Relaxed point defects in Rb2ZnSnO4 (Pca21)

Each is one defect in a periodic cell, named by the atoms that it adds and removes. Nearby atoms may have rearranged, and its site needn't be the most stable one. Unless it was free, the lattice is the bulk crystal's, which may come from another functional.

Sn in place of one O atom (O63Rb32Sn17Zn16, charge +4), loosely relaxed in r2SCAN:
128
Lattice="0 -11.634 0 -11.6716 0 0 0 0 -16.8857" pbc="T T T"
O -3.176 -4.702 -16.842
O -2.485 -1.816 -16.661
O -8.345 -9.537 -16.53
O -2.284 -7.708 -16.413
O -8.727 -3.818 -16.292
Rb -5.681 -8.882 -15.96
Sn -9.824 -5.404 -16.03
Rb -11.586 -2.471 -15.998
Sn -8.651 -11.371 -15.896
Rb -11.42 -8.844 -15.943
Rb -5.493 -2.72 -15.808
Sn -2.842 -0.1 -15.809
Sn -2.264 -5.923 -15.656
O -0.169 -5.439 -15.358
O -6.899 -0.422 -15.308
O -1.082 -11.149 -15.164
O -9.726 -11.285 -14.259
Sn -7.051 -5.79 -14.287
O -3.947 -0.412 -14.216
O -9.184 -5.794 -14.117
O -3.147 -5.814 -13.902
Zn -5.789 -11.613 -13.765
Rb -2.672 -9 -13.806
Rb -8.782 -8.705 -13.731
Rb -2.607 -2.899 -13.748
Rb -8.724 -2.375 -13.743
Zn -11.565 0 -13.687
Zn -11.263 -5.941 -13.423
O -6.132 -9.746 -13.299
O -6.327 -4.105 -13.313
O -0.069 -1.937 -13.334
O -0.162 -7.74 -13.22
Zn -4.657 -5.305 -12.868
O -6.093 -6.724 -12.553
O -6.094 -1.113 -12.146
O -0.153 -10.667 -12.013
O -11.449 -4.806 -11.937
Sn -5.719 -8.608 -11.774
Sn -11.516 -8.791 -11.558
Sn -5.917 -2.961 -11.61
Sn -11.486 -2.858 -11.629
O -4.182 -3.941 -11.455
Rb -2.804 -0.142 -11.507
Rb -8.65 -11.281 -11.398
Rb -2.275 -6.173 -11.286
O -3.844 -8.7 -11.244
O -9.683 -8.302 -11.082
Rb -8.693 -5.552 -11.147
O -9.764 -2.241 -10.966
O -1.326 -2.444 -10.461
O -6.837 -8.966 -10.235
O -1.023 -8.309 -10.082
O -7.003 -3.524 -10.126
Zn -2.87 -3.251 -9.629
Rb -5.747 -11.479 -9.544
Zn -2.825 -8.925 -9.536
Zn -8.608 -8.483 -9.466
Rb -5.607 -5.949 -9.451
Zn -8.669 -2.648 -9.415
Rb -11.587 -0.098 -9.386
Rb -11.474 -5.896 -9.267
O -2.473 -10.704 -8.848
O -2.363 -4.872 -8.744
O -3.789 -1.881 -8.669
O -8.066 -6.817 -8.616
O -8.038 -1.004 -8.619
O -9.442 -3.971 -8.257
O -9.331 -9.776 -8.239
O -3.54 -7.789 -8.153
Sn -3.17 -0.36 -7.545
Rb -0.228 -8.836 -7.389
Rb -0.268 -3.032 -7.372
Sn -8.872 -11.441 -7.313
Rb -6.095 -8.74 -7.325
Sn -3.076 -6.071 -7.344
Sn -8.854 -5.59 -7.311
Rb -6.099 -2.841 -7.342
O -4.794 -11.214 -6.783
O -10.508 -6.463 -6.742
O -4.741 -5.237 -6.741
O -10.55 -0.651 -6.748
O -1.915 -0.821 -6.112
O -1.861 -6.347 -5.849
O -7.722 -5.161 -5.788
O -7.76 -11.096 -5.74
Rb -3.104 -9.166 -5.426
Zn -0.172 -0.221 -5.354
Rb -8.974 -8.444 -5.295
Zn -0.026 -5.942 -5.299
Zn -5.945 -5.752 -5.279
Rb -3.131 -3.289 -5.294
Rb -8.943 -2.598 -5.302
Zn -5.933 -11.565 -5.225
O -11.668 -9.981 -4.883
O -5.497 -7.594 -4.811
O -11.341 -4.089 -4.782
O -5.537 -1.784 -4.697
O -11.229 -7.066 -3.784
O -5.491 -10.473 -3.645
O -5.671 -4.793 -3.583
O -11.574 -1.159 -3.642
Rb -3.236 -6.187 -3.37
Sn -0.131 -8.863 -3.29
Rb -8.986 -11.425 -3.16
Sn -5.904 -8.61 -3.181
Sn -0.122 -3.049 -3.187
Sn -5.987 -2.912 -3.163
Rb -3.088 -0.336 -3.247
Rb -8.862 -5.549 -3.134
O -7.77 -8.279 -2.67
O -1.98 -3.482 -2.692
O -1.988 -8.932 -2.649
O -7.836 -2.563 -2.587
O -10.611 -9.401 -1.825
O -4.79 -8.039 -1.652
O -10.69 -3.573 -1.624
O -4.836 -2.526 -1.615
Rb -0.545 -5.985 -1.531
Rb -0.327 -11.614 -1.172
Zn -8.973 -8.545 -1.199
Rb -6.017 -0.002 -1.184
Zn -3.071 -8.789 -1.059
Zn -3.029 -3.101 -1.122
Zn -9.004 -2.696 -1.065
Rb -5.843 -5.606 -0.938
O -9.667 -6.813 -0.422
O -9.395 -0.893 -0.398
O -3.582 -10.479 -0.218

Sn in place of one O atom (O63Rb32Sn17Zn16, charge -2), relaxed in r2SCAN:
128
Lattice="0 -11.634 0 -11.6716 0 0 0 0 -16.8857" pbc="T T T"
O -2.427 -1.909 -16.672
O -8.202 -9.61 -16.531
O -8.235 -3.765 -16.536
O -3.88 -10.436 -16.323
O -2.44 -7.796 -16.123
Rb -11.452 -8.775 -15.964
Rb -11.487 -2.804 -15.914
Sn -8.58 -11.38 -15.802
Sn -8.667 -5.517 -15.781
Sn -2.774 -5.941 -15.704
Rb -5.589 -3.007 -15.745
Rb -5.769 -8.613 -15.611
Sn -2.84 -0.287 -15.648
O -1.079 -11.186 -15.169
O -1.02 -5.184 -15.238
O -6.921 -0.588 -15.154
O -6.945 -6.21 -15.138
O -9.73 -11.121 -14.227
O -9.765 -5.306 -14.17
O -3.901 -5.834 -14.104
O -3.907 -0.792 -14.06
Rb -2.741 -9.136 -13.761
Rb -8.65 -8.339 -13.814
Rb -8.674 -2.516 -13.815
Zn -11.55 -11.595 -13.699
Zn -11.611 -5.743 -13.714
Rb -2.643 -3.263 -13.656
Zn -5.715 -0.102 -13.689
Zn -5.785 -5.765 -13.644
O -0.311 -7.627 -13.277
O -0.18 -1.844 -13.268
O -6.229 -9.905 -13.183
O -6.356 -3.969 -13.121
O -0.243 -10.562 -12.064
O -6.014 -6.943 -12.085
O -0.289 -4.74 -12.047
O -6.061 -1.023 -11.969
Sn -11.57 -8.672 -11.669
Rb -8.576 -11.308 -11.556
Sn -5.742 -8.829 -11.622
Rb -8.55 -5.445 -11.572
Sn -11.543 -2.867 -11.629
Sn -5.766 -2.914 -11.583
Rb -2.78 -6.161 -11.497
Rb -2.779 -0.322 -11.493
O -9.716 -8.247 -11.173
O -3.892 -9.29 -11.136
O -3.915 -3.416 -11.14
O -9.683 -2.527 -11.12
O -1.074 -2.299 -10.183
O -6.907 -9.254 -10.108
O -1.042 -8.219 -10.136
O -6.872 -3.395 -10.037
Zn -2.766 -8.983 -9.573
Zn -8.628 -8.454 -9.569
Zn -2.774 -3.12 -9.593
Rb -11.495 -11.549 -9.475
Rb -11.408 -5.829 -9.536
Rb -5.66 -5.822 -9.533
Zn -8.598 -2.62 -9.504
Rb -5.655 -0.026 -9.407
O -8.147 -6.707 -8.809
O -2.217 -4.807 -8.785
O -8.201 -0.845 -8.805
O -2.305 -10.618 -8.589
O -3.618 -7.641 -8.442
O -3.578 -1.951 -8.27
O -9.344 -9.606 -8.189
O -9.285 -3.775 -8.107
Sn -3.024 -6.025 -7.491
Sn -8.927 -11.342 -7.373
Rb -6.181 -8.73 -7.418
Sn -8.858 -5.549 -7.391
Rb -0.213 -2.961 -7.432
Rb -0.137 -8.755 -7.305
Rb -6.116 -2.879 -7.339
Sn -3.018 -0.322 -7.333
O -10.578 -6.32 -6.888
O -4.716 -5.286 -6.808
O -10.589 -0.576 -6.824
O -4.708 -11.178 -6.692
O -7.692 -11.112 -5.889
Rb -3.233 -8.922 -5.918
O -1.863 -6.334 -5.94
O -1.757 -0.796 -5.92
O -7.698 -5.31 -5.837
Rb -3.031 -3.447 -5.441
Zn -0.01 -5.923 -5.312
Zn -5.878 -5.826 -5.287
Rb -8.997 -2.532 -5.348
Zn -5.92 -11.57 -5.195
Rb -8.698 -8.3 -5.207
Zn -0.021 -0.047 -5.238
O -10.92 -9.932 -4.886
O -11.449 -4.031 -4.856
O -5.522 -7.68 -4.833
O -5.584 -1.857 -4.802
O -11.006 -6.958 -3.836
O -5.598 -4.769 -3.659
O -11.329 -1.17 -3.655
O -5.891 -10.629 -3.513
Rb -3.218 -0.927 -3.458
Sn -11.622 -8.804 -3.356
Sn -0.094 -3.022 -3.203
Sn -6.012 -2.909 -3.195
Rb -8.812 -11.281 -3.129
Sn -5.677 -8.691 -3.097
Rb -3.141 -6.055 -3.13
Rb -8.799 -5.495 -3.087
Sn -2.46 -9.558 -2.842
O -1.965 -3.404 -2.696
O -7.887 -2.579 -2.734
O -7.553 -8.119 -2.639
O -10.421 -9.245 -1.81
O -10.638 -3.533 -1.676
O -4.877 -2.476 -1.648
O -4.968 -8.202 -1.297
Zn -8.757 -8.461 -1.166
Rb -0.2 -6.027 -1.162
Zn -3.099 -3.176 -1.103
Zn -8.941 -2.676 -1.1
Rb -0.15 -0.036 -1.108
Rb -6.075 -5.76 -1.024
Rb -5.884 -11.538 -0.935
Zn -3.213 -8.935 -0.593
O -3.479 -4.926 -0.337
O -9.33 -0.936 -0.281
O -9.347 -6.766 -0.234

Sn in place of one O atom (O63Rb32Sn17Zn16, charge +3, atomic moments summing to 0.8 μB), loosely relaxed in r2SCAN:
128
Lattice="0 -11.634 0 -11.6716 0 0 0 0 -16.8857" pbc="T T T"
O -8.218 -9.622 -16.596
O -8.104 -3.842 -16.541
O -2.569 -1.98 -16.492
O -2.524 -7.82 -16.371
Sn -9.493 -5.217 -16.184
Rb -11.651 -2.628 -16.036
Sn -8.634 -11.382 -15.856
Rb -5.573 -8.893 -15.894
Rb -11.491 -8.714 -15.933
Rb -5.509 -2.768 -15.869
Sn -2.828 -0.163 -15.813
Sn -2.636 -5.999 -15.658
O -1.058 -11.145 -15.253
O -0.787 -5.344 -15.24
O -6.91 -0.477 -15.237
Sn -6.939 -5.776 -14.301
O -9.732 -11.201 -14.242
O -9.03 -5.63 -14.172
O -3.911 -0.307 -14.182
Rb -8.793 -8.565 -13.852
O -3.529 -6.036 -13.901
Rb -2.628 -3.045 -13.768
Rb -8.739 -2.435 -13.841
Zn -11.574 -11.623 -13.744
Zn -5.776 -11.603 -13.745
Rb -2.649 -9.065 -13.73
Zn -11.468 -5.839 -13.643
O -0.109 -1.911 -13.368
O -6.333 -4.059 -13.256
O -6.188 -9.744 -13.246
O -0.119 -7.697 -13.242
Zn -4.756 -5.333 -12.664
O -6.216 -6.696 -12.39
O -0.229 -10.636 -12.08
O -6.011 -1.074 -12.091
O -11.45 -4.805 -12.041
Sn -5.765 -8.598 -11.727
Sn -11.486 -2.865 -11.685
Sn -11.497 -8.778 -11.606
Sn -5.925 -2.93 -11.576
Rb -8.622 -11.266 -11.49
Rb -2.804 -0.214 -11.497
Rb -2.239 -6.182 -11.372
O -4.189 -3.931 -11.352
O -3.881 -8.669 -11.203
Rb -8.742 -5.537 -11.235
O -9.646 -8.384 -11.119
O -9.743 -2.269 -11.038
O -1.28 -2.482 -10.443
O -6.829 -9 -10.154
O -1 -8.29 -10.116
O -7.009 -3.505 -10.095
Zn -2.858 -3.284 -9.629
Rb -5.732 -11.488 -9.527
Zn -2.806 -8.906 -9.544
Zn -8.619 -8.493 -9.469
Rb -11.552 -0.081 -9.457
Rb -5.641 -5.955 -9.405
Zn -8.69 -2.636 -9.439
Rb -11.458 -5.856 -9.324
O -2.438 -10.698 -8.865
O -8.155 -6.783 -8.654
O -2.343 -4.914 -8.75
O -3.725 -1.878 -8.661
O -8.102 -0.95 -8.69
O -9.366 -9.717 -8.18
O -9.444 -3.904 -8.201
O -3.485 -7.816 -8.091
Sn -3.134 -0.341 -7.543
Rb -0.27 -8.822 -7.381
Rb -0.288 -2.999 -7.368
Rb -6.08 -2.826 -7.379
Sn -8.901 -11.42 -7.332
Rb -6.098 -8.736 -7.315
Sn -3.065 -6.069 -7.317
Sn -8.894 -5.568 -7.314
O -4.786 -11.204 -6.832
O -10.579 -6.4 -6.755
O -10.587 -0.617 -6.763
O -4.736 -5.222 -6.745
O -1.91 -0.768 -6.069
O -7.755 -11.129 -5.77
O -1.908 -6.28 -5.763
O -7.73 -5.215 -5.796
Rb -3.108 -9.164 -5.378
Rb -9.012 -8.429 -5.362
Zn -5.91 -11.601 -5.272
Zn -0.056 -5.904 -5.259
Zn -5.922 -5.734 -5.269
Rb -8.93 -2.573 -5.323
Zn -0.158 -0.201 -5.312
Rb -3.048 -3.312 -5.204
O -11.575 -9.955 -4.824
O -5.492 -7.588 -4.81
O -11.333 -4.051 -4.77
O -5.481 -1.821 -4.797
O -5.454 -10.517 -3.703
O -11.281 -6.998 -3.713
O -5.687 -4.767 -3.573
O -11.554 -1.166 -3.61
Rb -8.997 -11.351 -3.171
Sn -0.128 -8.82 -3.244
Sn -5.924 -8.671 -3.229
Rb -3.233 -6.189 -3.19
Rb -8.849 -5.57 -3.166
Sn -5.944 -2.863 -3.204
Rb -3.074 -0.336 -3.166
Sn -0.042 -3.06 -3.127
O -7.82 -8.429 -2.786
O -7.77 -2.358 -2.679
O -1.991 -8.956 -2.642
O -1.857 -3.546 -2.532
O -10.645 -9.291 -1.726
O -4.847 -8.155 -1.663
O -4.747 -2.402 -1.717
O -10.504 -3.588 -1.637
Rb -0.45 -5.976 -1.301
Rb -6.061 -11.604 -1.18
Zn -8.9 -8.569 -1.196
Rb -0.273 -11.597 -1.123
Zn -3.114 -8.879 -1.069
Zn -3.074 -3.184 -1.065
Zn -8.829 -2.629 -1.097
Rb -6.103 -5.746 -0.972
O -9.087 -6.798 -0.353
O -3.534 -10.659 -0.35
O -9.422 -0.948 -0.301
O -3.518 -4.844 -0.072

Sn in place of one O atom (O63Rb32Sn17Zn16, charge -1, atomic moments summing to 0.6 μB), loosely relaxed in r2SCAN:
128
Lattice="0 -11.634 0 -11.6716 0 0 0 0 -16.8857" pbc="T T T"
O -2.39 -1.882 -16.714
O -8.233 -3.781 -16.558
O -8.164 -9.63 -16.539
O -3.903 -10.499 -16.34
O -2.426 -7.819 -16.193
Rb -11.432 -8.762 -15.912
Rb -11.477 -2.828 -15.903
Sn -8.59 -11.384 -15.796
Sn -8.662 -5.523 -15.776
Rb -5.745 -8.61 -15.666
Sn -2.765 -5.974 -15.721
Rb -5.598 -3.017 -15.739
Sn -2.843 -0.321 -15.619
O -1.108 -11.165 -15.151
O -1.016 -5.219 -15.245
O -6.935 -0.6 -15.15
O -6.935 -6.216 -15.149
O -9.749 -11.1 -14.237
O -9.763 -5.301 -14.171
O -3.897 -5.924 -14.122
O -3.931 -0.846 -14.063
Rb -2.759 -9.109 -13.766
Rb -8.62 -8.342 -13.798
Rb -8.664 -2.526 -13.803
Zn -11.559 -11.593 -13.695
Zn -11.606 -5.747 -13.706
Zn -5.726 -0.108 -13.688
Zn -5.779 -5.782 -13.642
Rb -2.655 -3.318 -13.643
O -0.319 -7.626 -13.271
O -0.197 -1.842 -13.274
O -6.186 -9.891 -13.217
O -6.33 -3.981 -13.127
O -0.239 -10.564 -12.059
O -6.024 -6.945 -12.081
O -0.297 -4.732 -12.053
O -6.079 -1.031 -11.976
Sn -11.573 -8.673 -11.666
Rb -8.583 -11.314 -11.558
Sn -5.737 -8.832 -11.631
Rb -8.548 -5.447 -11.571
Sn -11.549 -2.86 -11.632
Sn -5.764 -2.918 -11.584
Rb -2.778 -6.166 -11.484
Rb -2.775 -0.319 -11.512
O -9.718 -8.251 -11.172
O -3.889 -9.29 -11.131
O -3.916 -3.419 -11.128
O -9.69 -2.526 -11.116
O -1.076 -2.292 -10.183
O -6.911 -9.266 -10.126
O -1.037 -8.217 -10.129
O -6.873 -3.398 -10.04
Zn -2.765 -8.974 -9.573
Zn -8.627 -8.462 -9.575
Zn -2.771 -3.115 -9.59
Rb -11.495 -11.544 -9.472
Rb -11.407 -5.822 -9.541
Rb -5.655 -5.821 -9.532
Zn -8.597 -2.624 -9.506
Rb -5.647 -0.033 -9.426
O -8.147 -6.716 -8.805
O -2.204 -4.787 -8.756
O -8.19 -0.852 -8.797
O -2.302 -10.6 -8.575
O -3.61 -7.615 -8.451
O -9.314 -9.598 -8.159
O -3.562 -1.954 -8.248
O -9.271 -3.769 -8.091
Sn -3.019 -6.011 -7.477
Sn -8.914 -11.349 -7.368
Rb -6.193 -8.72 -7.448
Sn -8.857 -5.55 -7.395
Rb -0.212 -2.955 -7.439
Rb -0.13 -8.746 -7.317
Rb -6.114 -2.875 -7.341
Sn -3.026 -0.308 -7.334
O -10.577 -6.31 -6.875
O -4.713 -5.284 -6.784
O -10.582 -0.58 -6.822
O -4.727 -11.172 -6.706
Rb -3.245 -8.925 -5.984
O -7.703 -11.127 -5.86
O -1.864 -6.333 -5.922
O -1.788 -0.73 -5.881
O -7.703 -5.341 -5.829
Rb -3.036 -3.392 -5.447
Rb -8.997 -2.547 -5.352
Rb -8.713 -8.288 -5.254
Zn -0.014 -5.904 -5.31
Zn -5.881 -5.824 -5.283
Zn -0.013 -0.053 -5.262
Zn -5.92 -11.579 -5.207
O -10.916 -9.939 -4.879
O -5.501 -7.684 -4.813
O -11.454 -4.012 -4.848
O -5.528 -1.844 -4.779
O -11.031 -6.951 -3.819
O -5.617 -4.775 -3.648
O -11.402 -1.128 -3.63
O -5.858 -10.625 -3.514
Rb -3.199 -0.832 -3.374
Sn -11.573 -8.811 -3.344
Sn -0.113 -2.998 -3.202
Sn -6.004 -2.907 -3.193
Rb -8.822 -11.313 -3.123
Sn -5.778 -8.691 -3.114
Rb -3.151 -6.025 -3.149
Rb -8.81 -5.474 -3.083
Sn -2.469 -9.433 -2.897
O -1.988 -3.382 -2.71
O -7.874 -2.557 -2.732
O -7.611 -8.099 -2.629
O -10.412 -9.271 -1.785
O -10.645 -3.51 -1.687
O -4.866 -2.479 -1.649
O -4.87 -8.21 -1.423
Rb -0.199 -6.006 -1.157
Zn -8.774 -8.465 -1.125
Zn -3.094 -3.178 -1.095
Zn -8.941 -2.671 -1.102
Rb -0.172 -0.017 -1.073
Rb -6.056 -5.771 -1.017
Rb -5.93 -11.589 -0.939
Zn -3.185 -9.056 -0.572
O -3.462 -4.934 -0.342
O -9.342 -0.934 -0.283
O -9.359 -6.774 -0.221

Sn in place of one Rb atom (O64Rb31Sn17Zn16, charge +3), loosely relaxed in r2SCAN:
128
Lattice="0 -11.634 0 -11.6716 0 0 0 0 -16.8857" pbc="T T T"
O -3.344 -9.982 -16.662
O -3.158 -4.184 -16.529
O -8.561 -9.443 -16.411
O -8.397 -3.644 -16.358
Sn -2.456 -5.932 -16.073
Rb -11.592 -2.781 -16.019
Rb -5.75 -8.737 -15.861
O -0.448 -5.85 -15.855
Sn -2.677 -0.033 -15.868
Sn -8.608 -11.313 -15.783
Sn -8.648 -5.491 -15.781
Rb -5.607 -2.805 -15.668
Rb -11.328 -8.833 -15.472
O -6.903 -6.276 -15.361
O -6.822 -0.333 -15.351
O -0.903 -11.193 -15.217
O -3.74 -6.525 -14.715
O -3.87 -0.601 -14.417
O -9.654 -11.267 -14.142
O -9.626 -5.55 -14.107
Zn -5.601 -5.94 -13.868
Rb -2.832 -9.097 -13.751
Zn -5.668 -0.062 -13.755
Zn -11.452 -5.906 -13.681
Rb -2.791 -3.25 -13.724
Rb -8.557 -2.495 -13.702
Rb -8.441 -8.366 -13.624
Zn -11.517 -0.021 -13.644
O -6.015 -9.851 -13.283
O -5.995 -4.129 -13.272
O -0.275 -1.881 -13.317
O -0.46 -7.629 -13.155
O -0.458 -4.746 -12.308
O -5.788 -6.953 -12.211
O -6.05 -1.182 -12.19
O -0.19 -10.578 -12.045
Sn -11.597 -2.944 -11.708
Sn -5.639 -8.839 -11.646
Sn -11.603 -8.693 -11.57
Sn -5.707 -3.044 -11.649
Rb -8.565 -11.378 -11.478
Rb -2.784 -6.201 -11.519
Rb -8.434 -5.564 -11.498
Rb -2.721 -0.363 -11.55
O -9.726 -2.705 -11.175
O -3.823 -9.32 -11.099
O -9.75 -8.214 -11.127
O -3.865 -3.409 -11.091
O -6.916 -9.26 -10.224
O -1.053 -2.452 -10.185
O -6.893 -3.476 -10.147
O -1.048 -8.205 -10.041
Zn -8.64 -8.524 -9.552
Rb -11.448 -5.769 -9.555
Zn -2.761 -9.009 -9.498
Zn -2.759 -3.189 -9.509
Zn -8.658 -2.796 -9.54
Rb -5.656 -0.138 -9.499
Rb -11.461 -0.049 -9.488
Rb -5.623 -5.898 -9.442
O -2.242 -10.707 -8.673
O -8.132 -6.845 -8.668
O -8.235 -1.059 -8.726
O -2.239 -4.882 -8.621
O -9.324 -9.751 -8.199
O -3.605 -7.807 -8.226
O -9.465 -3.969 -8.207
O -3.433 -1.991 -8.124
Rb -6.116 -8.81 -7.471
Sn -8.902 -11.468 -7.355
Sn -2.994 -6.167 -7.353
Rb -6.1 -2.917 -7.36
Rb -0.258 -2.895 -7.427
Rb -0.214 -8.914 -7.297
Sn -8.902 -5.633 -7.339
Sn -3 -0.256 -7.323
O -4.732 -11.175 -6.725
O -4.624 -5.336 -6.63
O -10.597 -0.502 -6.602
O -10.471 -6.521 -6.533
O -1.814 -6.678 -5.85
O -7.695 -5.144 -5.882
O -7.727 -11.209 -5.817
O -1.862 -0.431 -5.719
Rb -3.135 -3.21 -5.502
Rb -3.327 -9.108 -5.364
Rb -8.825 -8.537 -5.388
Zn -0.13 -5.907 -5.278
Zn -5.956 -5.796 -5.288
Rb -9.09 -2.631 -5.334
Zn -5.913 -11.595 -5.231
Zn -0.045 -0.185 -5.043
O -5.818 -7.693 -4.831
O -11.566 -4.066 -4.836
O -5.543 -1.822 -4.715
O -11.131 -9.966 -4.34
O -5.718 -10.542 -3.553
O -5.763 -4.842 -3.568
Rb -3.161 -6.076 -3.376
O -11.414 -1.403 -3.43
O -0.072 -6.687 -3.262
Rb -8.76 -11.424 -3.168
Rb -8.786 -5.506 -3.246
Sn -6.02 -2.941 -3.191
Rb -3.1 -0.403 -3.213
Sn -0.284 -8.668 -3.15
Sn -6.072 -8.649 -3.146
Sn -0.382 -3.252 -3.128
O -2.07 -9.351 -2.802
O -2.313 -3.334 -2.833
O -7.932 -2.647 -2.702
O -7.961 -8.366 -2.599
O -4.834 -8.083 -1.721
O -11.315 -4.367 -1.597
O -5.039 -2.546 -1.54
O -11.064 -8.4 -1.345
Rb -0.063 -11.398 -1.179
Zn -3.061 -8.778 -1.247
Sn -11.586 -6.304 -1.065
Zn -3.143 -2.936 -1.13
Rb -5.606 -11.521 -0.95
Zn -9.018 -8.357 -1.018
O -1.969 -6.969 -0.857
Rb -5.586 -5.536 -0.853
Zn -8.516 -2.473 -0.933
O -9.572 -6.457 -0.417
O -2.344 -1.299 -0.435
O -9.269 -0.808 -0.383

Sn in place of one Rb atom (O64Rb31Sn17Zn16, charge +1), relaxed in r2SCAN:
128
Lattice="0 -11.634 0 -11.6716 0 0 0 0 -16.8857" pbc="T T T"
O -8.271 -9.584 -16.575
O -2.323 -2.009 -16.585
O -8.233 -3.773 -16.514
O -2.555 -7.941 -16.424
Sn -8.679 -11.379 -15.86
Rb -5.592 -8.78 -15.852
Sn -2.695 -6.063 -15.894
Rb -11.538 -8.643 -15.788
Sn -8.65 -5.534 -15.788
Rb -11.452 -2.859 -15.801
Rb -5.568 -2.928 -15.784
Sn -2.806 -0.271 -15.812
O -6.972 -6.394 -15.262
O -0.94 -5.368 -15.333
O -6.968 -0.502 -15.262
O -1.135 -11.082 -15.189
O -9.793 -11.17 -14.27
O -3.86 -6.075 -14.299
O -3.986 -0.575 -14.281
O -9.759 -5.402 -14.203
Rb -2.794 -9.07 -13.759
Rb -8.574 -8.412 -13.762
Zn -5.728 -5.87 -13.761
Rb -2.747 -3.313 -13.76
Rb -8.593 -2.509 -13.763
Zn -11.628 -11.577 -13.707
Zn -11.62 -5.781 -13.691
Zn -5.802 -0.072 -13.729
O -6.104 -9.83 -13.27
O -0.384 -7.621 -13.206
O -6.213 -4.039 -13.237
O -0.339 -1.808 -13.249
O -0.233 -10.557 -12.058
O -6.005 -6.908 -12.111
O -0.299 -4.725 -12.089
O -6.135 -1.11 -12.094
Sn -5.726 -8.796 -11.644
Sn -11.589 -8.673 -11.616
Rb -8.545 -5.517 -11.561
Sn -5.772 -2.987 -11.634
Sn -11.596 -2.851 -11.638
Rb -2.768 -0.33 -11.581
Rb -8.629 -11.326 -11.543
Rb -2.769 -6.154 -11.547
O -3.88 -9.184 -11.095
O -9.724 -8.264 -11.147
O -3.913 -3.345 -11.094
O -9.73 -2.483 -11.149
O -6.914 -9.288 -10.163
O -1.048 -8.207 -10.082
O -6.913 -3.467 -10.109
O -1.084 -2.362 -10.135
Zn -8.62 -8.493 -9.556
Rb -11.501 -11.592 -9.492
Zn -2.766 -8.987 -9.508
Rb -5.597 -5.86 -9.465
Rb -11.431 -5.79 -9.514
Zn -2.776 -3.163 -9.512
Zn -8.645 -2.704 -9.541
Rb -5.639 -0.076 -9.496
O -2.329 -10.731 -8.718
O -8.136 -6.773 -8.734
O -2.248 -4.895 -8.712
O -8.184 -0.974 -8.721
O -9.338 -9.649 -8.164
O -9.449 -3.883 -8.207
O -3.434 -7.834 -8.079
O -3.41 -2.033 -8.044
Rb -6.045 -8.73 -7.451
Sn -8.914 -11.388 -7.378
Rb -0.237 -8.775 -7.352
Sn -8.864 -5.561 -7.382
Rb -6.047 -2.889 -7.393
Rb -0.274 -2.885 -7.395
Sn -2.952 -6.09 -7.33
Sn -3.034 -0.254 -7.309
O -4.753 -11.125 -6.734
O -4.627 -5.27 -6.726
O -10.626 -0.47 -6.723
O -10.453 -6.429 -6.597
O -7.608 -5.134 -5.946
O -7.779 -11.168 -5.799
O -1.811 -6.384 -5.744
O -1.904 -0.412 -5.705
Rb -8.846 -8.46 -5.39
Rb -8.915 -2.499 -5.409
Zn -5.946 -11.584 -5.26
Rb -3.142 -9.068 -5.315
Zn -5.854 -5.755 -5.305
Rb -3.114 -3.239 -5.335
Zn -0.017 -5.853 -5.213
Zn -0.058 -0.014 -5.18
O -5.653 -7.648 -4.851
O -11.314 -3.994 -4.816
O -5.56 -1.812 -4.775
O -11.333 -9.75 -4.692
O -5.72 -10.548 -3.601
O -5.625 -4.769 -3.616
O -11.295 -1.128 -3.565
Rb -8.642 -5.466 -3.381
O -11.347 -6.725 -3.328
Sn -5.982 -8.647 -3.195
Sn -0.095 -2.993 -3.204
Sn -5.96 -2.884 -3.186
Rb -8.887 -11.298 -3.093
Sn -0.112 -8.689 -3.106
Rb -3.161 -0.309 -3.107
Rb -3.043 -6.101 -3.05
O -1.983 -9.062 -2.689
O -7.826 -8.185 -2.663
O -1.969 -3.219 -2.72
O -7.859 -2.574 -2.713
O -4.795 -8.182 -1.712
O -10.626 -3.836 -1.734
O -4.817 -2.403 -1.667
O -10.654 -9.208 -1.598
Sn -11.402 -5.801 -1.239
Rb -0.278 -11.611 -1.059
Zn -3.094 -8.974 -1.082
Zn -8.929 -8.452 -1.109
Zn -3.061 -3.143 -1.091
Zn -8.883 -2.701 -1.087
Rb -6.027 -11.611 -1.035
Rb -5.991 -5.761 -1.014
O -9.519 -6.517 -0.471
O -3.495 -10.769 -0.372
O -3.481 -4.908 -0.38
O -9.403 -0.95 -0.37
